Relaxed point defects in BaZnAsF (P4/nmm)

Each is one defect in a periodic cell, named by the atoms that it adds and removes. Nearby atoms may have rearranged, and its site needn't be the most stable one. Unless it was free, the lattice is the bulk crystal's, which may come from another functional.

One F vacancy (As12Ba12F11Zn12, charge +1), loosely relaxed in r2SCAN:
47
Lattice="-4.2332 8.4665 0 0 -4.2332 -9.5652 -8.4665 -8.4665 0" pbc="T T T"
F -5.284 1.065 -9.563
F -5.298 -3.156 -9.522
F -1.032 -3.18 -9.524
Ba -7.404 -7.41 -8.028
Ba -3.168 -3.175 -7.987
Ba -7.427 1.044 -8.025
Ba -3.152 1.068 -8.02
Ba -11.703 -3.184 -7.878
Ba -7.336 -3.174 -7.874
As -9.526 -5.29 -6.268
As -9.533 -1.073 -6.27
As -5.283 -5.299 -6.25
As -5.281 -1.039 -6.244
As -1.055 -1.046 -6.248
As -5.3 3.155 -6.242
Zn -7.411 -9.523 -4.79
Zn -9.522 -7.404 -4.764
Zn -7.411 -5.309 -4.815
Zn -3.17 -5.289 -4.788
Zn -9.537 -3.191 -4.785
Zn -5.26 -3.149 -4.777
Zn -7.413 -1.04 -4.812
Zn -3.164 -1.041 -4.783
Zn -9.527 1.048 -4.784
Zn -3.176 3.157 -4.784
Zn -5.296 5.288 -4.774
Zn -5.287 1.061 -4.74
As -7.387 -7.408 -3.308
As -11.646 -3.186 -3.318
As -7.404 -3.173 -3.348
As -3.16 -3.157 -3.307
As -7.429 1.059 -3.304
As -3.164 1.064 -3.295
Ba -5.292 -5.211 -1.692
Ba -9.52 -1.142 -1.692
Ba -9.496 -5.335 -1.561
Ba -5.31 -1.011 -1.561
Ba -1.033 -1.048 -1.554
Ba -5.302 3.166 -1.551
F -7.288 -5.416 -0.002
F -9.49 -3.191 -0.039
F -5.312 -3.145 -0.042
F -3.179 -1.06 -0.011
F -11.527 -0.969 -0.004
F -7.528 -0.948 -0.001
F -7.531 3.058 -0.007
F -3.166 3.165 -0.009

One As vacancy (As11Ba12F12Zn12, charge +3), loosely relaxed in r2SCAN:
47
Lattice="-4.2332 8.4665 0 0 -4.2332 -9.5652 -8.4665 -8.4665 0" pbc="T T T"
F -7.414 -5.294 -9.558
F -3.176 -5.282 -9.553
F -7.407 -9.559 -9.536
F -5.286 -7.409 -9.543
F -9.516 -3.185 -9.532
F -1.056 -3.168 -9.547
F -7.409 -1.057 -9.543
Ba -7.415 -7.4 -8.052
Ba -3.216 -3.142 -8.054
Ba -3.179 1.035 -8.06
Ba -11.635 -3.209 -7.975
Ba -7.376 -3.173 -8.024
Ba -7.399 1.065 -8.011
As -5.284 -5.318 -6.255
As -9.542 -5.289 -6.162
As -9.542 -1.096 -6.183
As -1.033 -1.08 -6.171
As -5.295 -1.039 -6.25
As -5.282 3.202 -6.19
Zn -7.388 -9.222 -4.965
Zn -9.163 -3.182 -4.96
Zn -1.412 -3.179 -4.961
Zn -3.192 2.854 -4.97
Zn -7.329 -5.342 -4.765
Zn -3.228 -5.332 -4.752
Zn -5.287 -3.183 -4.831
Zn -7.359 -1.019 -4.753
Zn -3.24 -1.016 -4.773
Zn -9.517 -7.418 -4.665
Zn -5.345 1.028 -4.723
Zn -9.463 1.083 -4.724
As -7.384 -7.462 -3.26
As -7.402 -3.198 -3.285
As -3.176 -3.152 -3.282
As -7.407 1.059 -3.262
As -3.188 1.102 -3.259
Ba -5.356 3.153 -1.564
Ba -9.461 -5.326 -1.547
Ba -5.285 -5.294 -1.525
Ba -5.295 -1.076 -1.548
Ba -9.483 -1.02 -1.542
Ba -1.1 -1.022 -1.541
F -9.546 -3.178 -0.064
F -11.649 -1.1 -0.063
F -3.175 3.207 -0.105
F -5.268 5.305 -0.064
F -5.298 1.074 -0.029

One As vacancy (As11Ba12F12Zn12, charge -3), loosely relaxed in r2SCAN:
47
Lattice="-4.2332 8.4665 0 0 -4.2332 -9.5652 -8.4665 -8.4665 0" pbc="T T T"
F -5.289 -3.213 -9.558
F -1.052 -3.159 -9.54
Ba -7.424 -7.402 -8.026
Ba -7.404 1.038 -7.992
Ba -3.164 1.021 -7.995
Ba -11.631 -3.182 -7.929
Ba -7.43 -3.178 -7.948
Ba -3.165 -3.193 -7.946
As -9.541 -5.351 -6.361
As -5.261 3.064 -6.359
As -1.002 -1.072 -6.3
As -9.575 -0.986 -6.317
As -5.293 -5.246 -6.236
As -5.29 -1.138 -6.233
Zn -9.505 -7.42 -4.916
Zn -5.327 -7.376 -4.857
Zn -7.542 -5.168 -4.853
Zn -7.53 -1.13 -4.86
Zn -5.251 1.021 -4.886
Zn -7.275 3.261 -4.864
Zn -3.035 -1.203 -4.843
Zn -3.173 3.251 -4.705
Zn -5.299 -3.188 -4.607
Zn -11.645 -1.076 -4.606
Zn -10.234 -3.138 -4.126
Zn -4.499 5.32 -3.997
As -7.418 -7.297 -3.354
As -7.547 -3.144 -3.355
As -3.153 0.983 -3.396
As -7.401 1.065 -3.409
As -3.07 -3.206 -3.334
Ba -5.287 -5.243 -1.664
Ba -5.296 -1.084 -1.691
Ba -9.515 -5.323 -1.643
Ba -9.511 -0.978 -1.627
Ba -1.088 -1.031 -1.588
Ba -5.317 3.091 -1.642
F -7.409 -5.304 -0.054
F -9.568 -3.168 -0.122
F -5.283 -3.144 -0.061
F -11.643 -1.082 -0.067
F -7.397 -1.037 -0.056
F -3.18 3.151 -0.076
F -5.262 5.247 -0.086
F -3.214 -1.068 -0.024
F -9.521 1.114 -0.011
F -7.413 3.145 -0.033

One As vacancy (As11Ba12F12Zn12, charge -1), relaxed in r2SCAN:
47
Lattice="-4.2332 8.4665 0 0 -4.2332 -9.5652 -8.4665 -8.4665 0" pbc="T T T"
F -7.411 -5.283 -9.559
F -5.294 -3.192 -9.55
Ba -7.422 -7.399 -7.986
Ba -11.641 -3.185 -7.995
Ba -7.428 -3.163 -7.957
Ba -3.153 -3.174 -8.002
Ba -3.164 1.031 -7.972
Ba -7.399 1.059 -8.041
As -9.488 -0.983 -6.363
As -5.332 3.096 -6.369
As -5.317 -5.255 -6.257
As -5.26 -1.094 -6.256
As -9.627 -5.23 -6.114
As -0.951 -1.139 -6.107
Zn -5.299 -7.385 -4.852
Zn -3.133 -5.243 -4.855
Zn -7.455 -1.112 -4.857
Zn -9.527 -7.415 -4.777
Zn -7.446 -5.226 -4.802
Zn -3.134 -1.128 -4.794
Zn -5.293 1.035 -4.849
Zn -5.279 -3.176 -4.707
Zn -11.462 -1.144 -4.723
Zn -3.345 3.257 -4.718
Zn -9.869 -3.065 -4.413
Zn -4.954 5.16 -4.423
As -7.412 1.055 -3.389
As -7.387 -7.439 -3.331
As -7.422 -3.163 -3.334
As -3.152 -3.192 -3.321
As -3.197 1.082 -3.332
Ba -9.507 -5.285 -1.638
Ba -5.296 -5.272 -1.611
Ba -5.301 -1.066 -1.631
Ba -1.062 -1.069 -1.631
Ba -9.483 -1.025 -1.608
Ba -5.324 3.121 -1.608
F -11.637 -1.113 -0.06
F -3.176 -1.051 -0.059
F -3.153 3.195 -0.064
F -5.233 5.275 -0.078
F -7.43 -5.292 -0.02
F -9.549 -3.171 -0.038
F -5.312 -3.149 -0.026
F -9.523 1.073 -0.003
F -1.042 1.067 -0.046
F -7.413 3.153 -0.028

One As vacancy (As11Ba12F12Zn12, charge +2, atomic moments summing to 0.3 μB), relaxed in r2SCAN:
47
Lattice="-4.2332 8.4665 0 0 -4.2332 -9.5652 -8.4665 -8.4665 0" pbc="T T T"
F -7.407 -9.548 -9.554
F -5.286 -7.412 -9.551
F -7.412 -5.3 -9.558
F -3.172 -5.289 -9.56
F -9.513 -3.182 -9.554
F -1.052 -3.171 -9.563
F -7.409 -1.056 -9.553
Ba -7.411 -7.41 -8.019
Ba -11.632 -3.205 -8.001
Ba -7.393 -3.178 -8.007
Ba -3.193 -3.153 -8.034
Ba -7.398 1.065 -8.008
Ba -3.177 1.051 -8.013
As -5.292 -5.313 -6.255
As -5.293 -1.045 -6.251
As -9.548 -5.288 -6.19
As -9.551 -1.093 -6.201
As -1.036 -1.07 -6.2
As -5.27 3.197 -6.203
Zn -9.343 -3.184 -4.888
Zn -1.228 -3.171 -4.897
Zn -7.401 -9.43 -4.849
Zn -7.366 -5.333 -4.783
Zn -3.211 -5.317 -4.781
Zn -5.288 -3.182 -4.826
Zn -7.383 -1.039 -4.779
Zn -3.214 -1.02 -4.788
Zn -3.184 3.069 -4.839
Zn -9.524 -7.408 -4.714
Zn -5.314 1.044 -4.735
Zn -9.508 1.064 -4.737
As -7.402 -7.473 -3.285
As -7.42 -3.199 -3.305
As -3.154 -3.154 -3.312
As -7.409 1.057 -3.287
As -3.181 1.113 -3.281
Ba -9.487 -5.318 -1.567
Ba -5.287 -5.301 -1.555
Ba -5.29 -1.067 -1.562
Ba -9.491 -1.032 -1.565
Ba -1.085 -1.032 -1.569
Ba -5.326 3.155 -1.576
F -11.646 -1.104 -0.058
F -3.171 3.21 -0.065
F -9.547 -3.178 -0.041
F -5.294 1.072 -0.014
F -5.264 5.304 -0.046

One As vacancy (As11Ba12F12Zn12, charge -2, atomic moments summing to 0.5 μB), relaxed in r2SCAN:
47
Lattice="-4.2332 8.4665 0 0 -4.2332 -9.5652 -8.4665 -8.4665 0" pbc="T T T"
F -5.292 -3.201 -9.551
F -1.052 -3.163 -9.559
Ba -7.421 -7.396 -8.012
Ba -11.633 -3.184 -7.967
Ba -7.43 -3.172 -7.955
Ba -3.163 -3.184 -7.962
Ba -3.17 1.029 -7.986
Ba -7.403 1.053 -7.991
As -9.562 -5.306 -6.281
As -0.993 -1.08 -6.261
As -9.557 -0.999 -6.316
As -5.256 3.111 -6.31
As -5.294 -5.252 -6.241
As -5.287 -1.111 -6.236
Zn -9.521 -7.421 -4.879
Zn -5.319 -7.378 -4.851
Zn -7.506 -1.127 -4.854
Zn -5.278 1.026 -4.853
Zn -7.489 -5.197 -4.846
Zn -3.076 -5.21 -4.85
Zn -3.072 -1.169 -4.843
Zn -11.603 -1.097 -4.719
Zn -3.192 3.221 -4.732
Zn -5.293 -3.18 -4.631
Zn -10.09 -3.155 -4.272
Zn -4.624 5.281 -4.149
As -7.416 -7.379 -3.354
As -3.168 1.032 -3.367
As -7.416 1.06 -3.395
As -7.5 -3.162 -3.349
As -3.103 -3.186 -3.339
Ba -5.296 -1.077 -1.659
Ba -9.51 -5.313 -1.635
Ba -5.292 -5.256 -1.644
Ba -9.509 -1.008 -1.632
Ba -1.087 -1.044 -1.602
Ba -5.326 3.109 -1.623
F -9.563 -3.169 -0.087
F -11.644 -1.097 -0.067
F -3.175 3.172 -0.069
F -5.263 5.264 -0.066
F -7.413 -5.3 -0.036
F -5.289 -3.15 -0.035
F -3.198 -1.063 -0.019
F -7.41 -1.044 -0.035
F -9.522 1.09 -0.015
F -7.419 3.158 -0.019

One Ba vacancy (As12Ba11F12Zn12, charge -2), relaxed in r2SCAN:
47
Lattice="-4.2332 8.4665 0 0 -4.2332 -9.5652 -8.4665 -8.4665 0" pbc="T T T"
F -9.52 -7.405 -9.524
F -5.251 -7.403 -9.532
F -7.381 -5.37 -9.52
F -3.193 -5.312 -9.535
F -5.285 -3.167 -9.523
F -7.389 -1.047 -9.527
F -3.2 -0.988 -9.532
F -5.324 1.072 -9.539
Ba -7.404 -7.536 -7.974
Ba -7.485 -3.206 -7.984
Ba -3.089 -3.144 -7.991
Ba -3.176 1.187 -7.98
Ba -7.407 1.06 -7.942
As -5.285 -1.059 -6.257
As -5.314 3.182 -6.258
As -9.518 -5.302 -6.243
As -5.288 -5.296 -6.237
As -9.507 -1.061 -6.236
As -1.074 -1.045 -6.238
Zn -7.409 -9.546 -4.832
Zn -9.525 -7.401 -4.758
Zn -7.419 -5.316 -4.79
Zn -9.542 -3.185 -4.796
Zn -5.287 -3.174 -4.77
Zn -1.041 -3.165 -4.802
Zn -7.403 -1.052 -4.786
Zn -3.17 -1.03 -4.787
Zn -5.296 1.077 -4.775
Zn -7.397 3.167 -4.786
Zn -3.189 3.215 -4.847
Zn -9.509 1.038 -4.746
As -7.396 -7.417 -3.3
As -11.646 -3.179 -3.32
As -7.398 -3.164 -3.321
As -3.172 -3.17 -3.3
As -7.386 1.061 -3.282
As -3.2 1.081 -3.302
Ba -9.514 -5.283 -1.558
Ba -1.049 -1.032 -1.56
Ba -5.297 -5.313 -1.545
Ba -9.523 -1.065 -1.546
Ba -5.291 -1.061 -1.541
Ba -5.288 3.187 -1.543
F -7.407 -5.132 -0.165
F -11.647 -1.228 -0.179
F -9.317 1.044 -0.158
F -1.255 1.083 -0.171

One interstitial F atom (As12Ba12F13Zn12, charge +1), loosely relaxed in r2SCAN:
49
Lattice="-4.2332 8.4665 0 0 -4.2332 -9.5652 -8.4665 -8.4665 0" pbc="T T T"
F -5.282 -7.369 -9.557
F -5.281 1.096 -9.558
Ba -11.625 -3.162 -8.091
Ba -7.446 -3.177 -8.064
Ba -7.409 -7.378 -8.018
Ba -3.181 -3.151 -8.048
Ba -7.4 1.065 -8.003
Ba -3.142 1.118 -8.039
F -9.603 -4.949 -7.824
As -5.247 -5.294 -6.284
As -9.524 -1.114 -6.274
As -5.293 -1.06 -6.313
As -1.057 -1.131 -6.323
As -5.262 3.175 -6.285
As -9.459 -5.442 -5.821
Zn -3.212 -1.054 -4.862
Zn -7.405 -9.527 -4.848
Zn -3.143 -5.252 -4.814
Zn -7.201 -5.151 -4.757
Zn -1.065 -3.175 -4.795
Zn -5.26 -3.124 -4.811
Zn -7.376 -1.012 -4.825
Zn -9.51 1.039 -4.802
Zn -5.298 1.047 -4.821
Zn -9.559 -7.733 -4.719
Zn -9.524 -3.062 -4.65
Zn -3.286 3.28 -4.739
As -7.444 -7.318 -3.408
As -3.168 -3.114 -3.351
As -7.407 1.109 -3.356
As -3.183 1.116 -3.363
As -11.669 -3.082 -3.285
As -7.373 -3.087 -3.304
Ba -9.528 -5.248 -1.603
Ba -5.272 -5.201 -1.616
Ba -9.514 -0.999 -1.552
Ba -5.272 -1.02 -1.595
Ba -1.097 -1.03 -1.575
Ba -5.3 3.215 -1.567
F -7.367 -1.059 -0.051
F -11.684 -1.031 -0.1
F -9.525 1.174 -0.146
F -7.408 -5.244 -0.036
F -9.501 -3.147 -0.025
F -3.182 -1.053 -0.006
F -5.3 1.097 -0.026
F -1.062 1.11 -0.045
F -7.414 3.199 -0.016
F -3.177 3.219 -0.025

One interstitial As atom (As13Ba12F12Zn12, charge +1), loosely relaxed in r2SCAN:
49
Lattice="-4.2332 8.4665 0 0 -4.2332 -9.5652 -8.4665 -8.4665 0" pbc="T T T"
F -5.292 -7.397 -9.562
F -7.442 -5.257 -9.484
F -9.554 -3.151 -9.504
F -5.385 -3.156 -9.5
F -7.435 -1.073 -9.51
Ba -11.887 -3.142 -8.384
Ba -7.404 -7.433 -8.045
Ba -3.248 -3.163 -8.027
Ba -3.183 1.009 -8.04
Ba -7.407 1.108 -8.022
Ba -7.492 -3.146 -7.888
As -5.3 -5.193 -6.254
As -1.074 -1.146 -6.254
As -5.287 -1.016 -6.298
As -5.368 3.139 -6.29
As -9.509 -0.723 -6.19
As -9.383 -5.748 -6.146
As -10.567 -3.724 -5.712
Zn -7.427 -9.404 -4.797
Zn -3.221 -5.263 -4.792
Zn -1.178 -3.228 -4.833
Zn -5.272 -3.105 -4.831
Zn -3.22 -1.105 -4.811
Zn -7.281 -0.784 -4.838
Zn -5.364 1.053 -4.795
Zn -3.409 2.837 -4.79
Zn -5.304 -7.198 -4.716
Zn -7.354 -5.341 -4.705
Zn -9.572 -7.663 -4.614
Zn -9.045 -2.49 -4.538
As -11.65 -3.208 -3.461
As -3.204 -3.183 -3.306
As -3.251 0.967 -3.259
As -7.418 -7.435 -3.194
As -7.257 -3.213 -3.246
As -7.415 1.117 -3.249
Ba -9.585 -5.248 -1.702
Ba -5.262 -5.281 -1.552
Ba -1.128 -1.13 -1.639
Ba -9.499 -1.022 -1.508
Ba -5.335 -1.038 -1.519
Ba -5.345 3.152 -1.542
F -1.292 1.064 -0.21
F -7.471 -5.208 -0.135
F -11.701 -1.157 -0.1
F -3.205 3.176 -0.061
F -9.542 -3.179 -0.04
F -3.201 -1.049 -0.025
F -5.299 5.286 -0.039

One interstitial As atom (As13Ba12F12Zn12, charge +3), loosely relaxed in r2SCAN:
49
Lattice="-4.2332 8.4665 0 0 -4.2332 -9.5652 -8.4665 -8.4665 0" pbc="T T T"
Ba -11.657 -3.094 -8.665
Ba -3.117 1.048 -8.15
Ba -7.367 -7.408 -8.09
Ba -7.365 -3.146 -8.061
Ba -3.133 -3.137 -8.11
Ba -7.354 1.05 -8.06
As -5.235 -1.051 -6.377
As -5.246 -5.292 -6.32
As -9.514 -1.066 -6.29
As -0.993 -1.033 -6.302
As -5.166 3.204 -6.277
As -9.527 -5.313 -6.173
As -11.416 -3.611 -5.729
Zn -5.207 -3.141 -4.902
Zn -3.194 -1.066 -4.9
Zn -7.287 -0.986 -4.875
Zn -3.21 2.541 -4.864
Zn -7.357 -9.272 -4.818
Zn -3.164 -5.272 -4.784
Zn -1.273 -3.052 -4.821
Zn -5.306 0.939 -4.803
Zn -9.47 1.099 -4.8
Zn -9.478 -7.514 -4.701
Zn -7.263 -5.234 -4.749
Zn -9.107 -2.971 -4.725
As -11.578 -3.086 -3.412
As -7.35 1.084 -3.379
As -7.364 -7.307 -3.297
As -3.179 -3.157 -3.341
As -7.222 -3.106 -3.323
As -3.172 0.885 -3.238
Ba -9.526 -5.211 -1.734
Ba -5.172 -5.227 -1.661
Ba -1.076 -1.108 -1.661
Ba -9.378 -1.026 -1.679
Ba -5.28 3.156 -1.624
Ba -5.265 -1.056 -1.523
F -7.383 -5.114 -0.26
F -11.584 -1.151 -0.263
F -1.173 1.099 -0.271
F -9.37 1.091 -0.177
F -9.476 -3.134 -0.106
F -3.138 3.201 -0.134
F -5.246 5.291 -0.084
F -5.23 -3.181 -0.009
F -7.386 -1.05 0.001
F -3.115 -1.068 -0.015
F -5.259 1.09 -0.034
F -7.356 3.186 -0.044

One interstitial As atom (As13Ba12F12Zn12, charge -1), loosely relaxed in r2SCAN:
49
Lattice="-4.2332 8.4665 0 0 -4.2332 -9.5652 -8.4665 -8.4665 0" pbc="T T T"
F -11.689 -5.241 -9.531
F -3.186 -1.089 -9.549
F -5.353 1.071 -9.546
F -7.178 -9.578 -9.399
F -3.374 -5.292 -9.389
F -1.062 -3.205 -9.202
Ba -7.397 -3.188 -8.106
Ba -7.347 -7.365 -8.028
Ba -3.203 1.074 -8.043
Ba -3.303 -3.138 -7.892
Ba -7.435 1.006 -7.94
Ba -11.541 -3.215 -7.815
As -9.398 -5.374 -6.424
As -1.139 -0.974 -6.448
As -5.291 -5.298 -6.261
As -5.332 -1.061 -6.26
As -9.506 -1.076 -6.193
As -5.301 3.184 -6.233
Zn -7.461 -9.231 -4.998
Zn -1.284 -3.091 -4.952
Zn -3.124 2.861 -5.012
Zn -9.256 -3.262 -4.928
Zn -9.518 -7.418 -4.846
Zn -7.385 -5.195 -4.779
Zn -3.186 -1.15 -4.794
Zn -5.312 1.033 -4.776
Zn -7.433 3.152 -4.754
Zn -5.294 -7.372 -4.73
Zn -5.309 -3.172 -4.731
Zn -7.388 -1.057 -4.72
As -10.868 -4.071 -3.359
As -3.161 0.883 -3.378
As -7.439 -7.23 -3.349
As -3.266 -3.235 -3.329
As -7.313 -3.124 -3.276
As -7.405 1.062 -3.288
As -3.917 6.139 -3.338
Ba -9.665 -1.129 -1.672
Ba -5.172 3.273 -1.701
Ba -5.23 -5.305 -1.593
Ba -5.32 -1.054 -1.612
Ba -1.288 -0.903 -1.289
Ba -9.317 -5.441 -1.213
F -7.437 -1.071 -0.105
F -5.279 1.123 -0.087
F -7.354 3.186 -0.052
F -9.504 -3.156 -0.001
F -5.245 -3.172 -0.038
F -9.524 1.011 -0.045

One interstitial As atom (As13Ba12F12Zn12, charge -3), loosely relaxed in r2SCAN:
49
Lattice="-4.2332 8.4665 0 0 -4.2332 -9.5652 -8.4665 -8.4665 0" pbc="T T T"
F -3.172 -5.276 -9.493
F -7.337 -5.197 -9.55
F -5.248 -3.071 -9.535
Ba -11.79 -3.205 -8.415
Ba -7.333 -7.409 -8.108
Ba -3.223 0.942 -8.116
Ba -7.45 -3.064 -8.04
Ba -7.409 1.125 -7.952
Ba -3.237 -3.194 -7.861
As -9.574 -5.821 -6.65
As -0.96 -1.21 -6.296
As -5.279 -0.984 -6.279
As -5.26 3.183 -6.294
As -9.847 -3.302 -6.196
As -9.443 -0.641 -6.245
As -5.45 -5.139 -6.114
Zn -9.498 -7.588 -4.861
Zn -3.136 -1.046 -4.863
Zn -2.944 3.259 -4.912
Zn -3.186 -5.195 -4.839
Zn -5.426 -3.049 -4.758
Zn -11.441 -1.302 -4.789
Zn -7.434 -0.864 -4.758
Zn -5.275 1.128 -4.84
Zn -5.12 5.223 -4.795
Zn -5.372 -7.226 -4.683
Zn -7.787 -5.59 -4.735
Zn -9.099 -3.719 -4.034
As -3.122 -3.103 -3.4
As -3.158 1.066 -3.417
As -7.376 1.265 -3.313
As -7.435 -7.626 -3.248
As -11.602 -3.268 -3.131
As -7.193 -2.654 -3.08
Ba -5.286 -5.147 -1.749
Ba -1.116 -1.14 -1.694
Ba -9.556 -5.425 -1.573
Ba -9.479 -1.055 -1.568
Ba -5.181 -0.875 -1.558
Ba -5.305 3.203 -1.64
F -7.365 -5.232 -0.169
F -9.516 1.168 -0.186
F -9.508 -3.267 -0.112
F -5.195 -3.076 -0.078
F -11.712 -1.191 -0.123
F -1.329 0.931 -0.093
F -7.443 3.279 -0.068
F -3.23 3.051 -0.016
F -5.377 5.288 -0.042

One interstitial As atom (As13Ba12F12Zn12, charge +2, atomic moments summing to 0.6 μB), loosely relaxed in r2SCAN:
49
Lattice="-4.2332 8.4665 0 0 -4.2332 -9.5652 -8.4665 -8.4665 0" pbc="T T T"
F -7.383 -5.256 -9.549
Ba -11.835 -3.088 -8.564
Ba -7.351 -7.419 -8.116
Ba -3.183 -3.159 -8.107
Ba -3.129 1.035 -8.113
Ba -7.35 1.082 -8.09
Ba -7.425 -3.151 -7.982
As -5.233 -1.039 -6.377
As -5.258 -5.248 -6.316
As -1.004 -1.097 -6.329
As -9.462 -0.853 -6.266
As -5.293 3.145 -6.346
As -9.344 -5.626 -6.213
As -10.684 -3.737 -5.81
Zn -7.383 -9.337 -4.867
Zn -3.159 -5.297 -4.853
Zn -1.144 -3.192 -4.922
Zn -5.203 -3.128 -4.896
Zn -3.164 -1.098 -4.904
Zn -7.218 -0.895 -4.861
Zn -5.251 -7.262 -4.763
Zn -7.284 -5.288 -4.751
Zn -5.321 1.006 -4.85
Zn -3.37 2.771 -4.83
Zn -9.528 -7.613 -4.678
Zn -9.122 -2.543 -4.507
As -11.538 -3.165 -3.535
As -3.139 -3.184 -3.391
As -7.366 -7.386 -3.265
As -7.223 -3.156 -3.323
As -3.197 0.947 -3.309
As -7.365 1.089 -3.33
Ba -9.55 -5.218 -1.779
Ba -1.087 -1.134 -1.708
Ba -5.183 -5.25 -1.641
Ba -9.428 -0.987 -1.56
Ba -5.268 -1.044 -1.558
Ba -5.289 3.148 -1.61
F -7.411 -5.145 -0.261
F -1.258 1.079 -0.321
F -11.646 -1.137 -0.192
F -9.494 -3.154 -0.11
F -5.232 -3.171 -0.05
F -3.134 -1.061 -0.07
F -3.149 3.196 -0.128
F -5.241 5.285 -0.111
F -9.482 1.12 -0.036
F -5.315 1.081 -0.008
F -7.372 3.162 -0.025

One interstitial Ba atom (As12Ba13F12Zn12, charge +2), relaxed in r2SCAN:
49
Lattice="-4.2332 8.4665 0 0 -4.2332 -9.5652 -8.4665 -8.4665 0" pbc="T T T"
F -11.648 -5.321 -9.555
F -7.513 -5.286 -9.563
F -3.118 -5.289 -9.562
F -5.282 -3.224 -9.551
F -5.27 1.075 -9.551
F -7.659 -9.518 -9.374
F -7.11 -1.072 -9.304
Ba -5.266 -9.234 -9.033
F -5.321 -6.828 -9.04
Ba -3.177 -3.175 -8.011
Ba -3.184 1.008 -8.021
Ba -11.777 -3.317 -7.932
Ba -7.267 -3.328 -7.892
Ba -7.701 -7.234 -7.806
Ba -7.15 1.293 -7.792
As -5.257 -1.081 -6.275
As -1.12 -1.114 -6.261
As -9.638 -5.28 -6.213
As -5.213 3.194 -6.183
As -5.291 -5.307 -6.091
As -9.546 -1.237 -6.109
Zn -9.539 0.885 -4.902
Zn -7.532 -9.647 -4.794
Zn -9.644 -7.463 -4.797
Zn -7.564 -5.298 -4.835
Zn -5.263 -3.09 -4.773
Zn -7.321 -1.147 -4.8
Zn -3.179 -1.079 -4.778
Zn -5.203 0.997 -4.768
Zn -7.277 3.197 -4.814
Zn -3.194 3.14 -4.66
Zn -5.297 5.307 -4.717
Zn -9.586 -3.274 -4.631
As -7.493 -7.51 -3.45
As -7.351 0.967 -3.424
As -7.414 -3.209 -3.284
As -3.177 -3.193 -3.276
As -3.185 1.016 -3.267
As -11.681 -3.214 -3.236
Ba -5.322 -5.516 -2.561
Ba -9.558 -5.323 -1.551
Ba -9.561 -1.081 -1.603
Ba -1.052 -1.078 -1.573
Ba -5.302 -1.059 -1.54
Ba -5.28 3.148 -1.548
F -9.53 1.077 -0.099
F -9.568 -3.159 -0.009
F -1.068 1.026 -0.006
F -3.187 3.139 0

One interstitial Zn atom (As12Ba12F12Zn13, charge +1, atomic moments summing to 0.4 μB), relaxed in r2SCAN:
49
Lattice="-4.2332 8.4665 0 0 -4.2332 -9.5652 -8.4665 -8.4665 0" pbc="T T T"
F -5.301 -7.409 -9.537
F -7.436 -5.263 -9.521
F -3.197 -5.287 -9.533
Ba -11.658 -3.059 -8.179
Ba -3.179 1.027 -8.222
Ba -7.437 -7.381 -8.011
Ba -7.412 -3.125 -8.012
Ba -3.188 -3.144 -8.039
Ba -7.408 1.062 -8.012
As -5.298 -5.26 -6.295
As -5.289 -1.073 -6.306
As -9.548 -0.986 -6.292
As -1.072 -1.028 -6.282
As -9.656 -5.235 -6.178
As -5.178 3.197 -6.195
Zn -3.185 2.02 -5.162
Zn -11.655 -4.136 -5.082
Zn -7.387 -9.416 -4.783
Zn -5.297 -7.349 -4.843
Zn -3.172 -5.286 -4.795
Zn -7.416 -5.23 -4.788
Zn -5.31 -3.161 -4.84
Zn -3.223 -1.102 -4.79
Zn -7.416 -1.03 -4.839
Zn -9.437 -7.548 -4.727
Zn -1.162 -2.976 -4.728
Zn -9.436 -2.949 -4.735
Zn -5.396 0.884 -4.744
As -7.394 -7.304 -3.326
As -3.208 -3.212 -3.337
As -7.389 -3.115 -3.339
As -7.434 1.067 -3.348
As -11.643 -2.892 -3.13
As -3.208 0.849 -3.15
Ba -9.556 -5.244 -1.715
Ba -5.31 3.169 -1.674
Ba -5.281 -5.234 -1.613
Ba -9.481 -0.971 -1.578
Ba -5.33 -1.074 -1.515
Ba -1.095 -1.025 -1.534
F -7.444 -5.197 -0.118
F -9.493 -3.141 -0.083
F -11.635 -1.003 -0.054
F -1.094 1.142 -0.058
F -3.192 3.14 -0.134
F -5.338 5.286 -0.063
F -9.496 1.142 -0.035
F -5.309 1.1 -0.018
F -7.403 3.195 -0.044

F in place of one As atom (As11Ba12F13Zn12, charge +2), loosely relaxed in r2SCAN:
48
Lattice="-4.2332 8.4665 0 0 -4.2332 -9.5652 -8.4665 -8.4665 0" pbc="T T T"
F -7.419 -9.544 -9.555
F -7.429 -5.309 -9.564
F -7.397 -1.057 -9.552
F -5.284 -7.415 -9.53
Ba -7.414 -7.404 -8.019
Ba -11.638 -3.206 -8.006
Ba -7.395 -3.189 -8.022
Ba -3.182 -3.166 -8.042
Ba -3.171 1.044 -7.994
Ba -7.393 1.068 -8
As -5.293 -5.313 -6.252
As -9.547 -5.278 -6.167
As -9.551 -1.095 -6.19
As -5.291 -1.054 -6.248
As -1.032 -1.074 -6.178
As -5.273 3.204 -6.177
Zn -7.399 -9.405 -4.851
Zn -9.335 -3.175 -4.87
Zn -1.223 -3.17 -4.865
Zn -3.186 3.01 -4.877
Zn -7.362 -5.334 -4.775
Zn -3.217 -5.319 -4.765
Zn -5.288 -3.185 -4.819
Zn -7.375 -1.037 -4.769
Zn -3.216 -1.023 -4.782
Zn -9.514 -7.415 -4.686
Zn -5.329 1.028 -4.72
Zn -9.493 1.068 -4.727
F -11.655 -3.057 -3.585
As -7.393 -7.459 -3.272
As -7.414 -3.195 -3.296
As -3.157 -3.154 -3.302
As -7.408 1.055 -3.268
As -3.183 1.104 -3.267
Ba -9.501 -5.297 -1.578
Ba -9.512 -1.075 -1.573
Ba -1.056 -1.067 -1.578
Ba -5.306 3.187 -1.577
Ba -5.285 -5.294 -1.542
Ba -5.291 -1.071 -1.538
F -3.165 3.207 -0.052
F -9.548 -3.186 -0.019
F -11.643 -1.113 -0.036
F -3.151 -1.063 -0.001
F -9.52 1.035 0.001
F -5.287 1.086 -0.018
F -1.048 1.059 -0.024
F -5.255 5.302 -0.019
